Relaxed point defects in Ca3Ga (Pnma)

Each is one defect in a periodic cell, named by the atoms that it adds and removes. Nearby atoms may have rearranged, and its site needn't be the most stable one. Unless it was free, the lattice is the bulk crystal's, which may come from another functional.

One interstitial O atom (Ca12Ga4O, net moment 1.9 μB), relaxed in r2SCAN with the lattice free:
17
Lattice="0.0739 0.0886 6.5435 8.2968 -0.0204 0.0935 -0.0241 9.5888 0.1316" pbc="T T T"
Ga 3.147 2.412 0.383
Ca 8.081 7.084 0.931
Ca 5.557 0.611 1.119
Ca 5.385 4.269 1.444
Ca 1.505 0.567 2.349
Ca 1.531 4.206 2.486
Ca 3.888 7.036 2.737
Ga 7.384 2.371 3.074
O 4.433 4.885 3.538
Ga 0.996 7.139 3.806
Ca 4.508 2.603 4.149
Ca 6.609 5.393 4.401
Ca 6.922 9.041 4.49
Ca 3.101 5.396 5.486
Ca 2.836 9.056 5.738
Ca 0.334 2.564 5.892
Ga 5.26 7.327 6.553
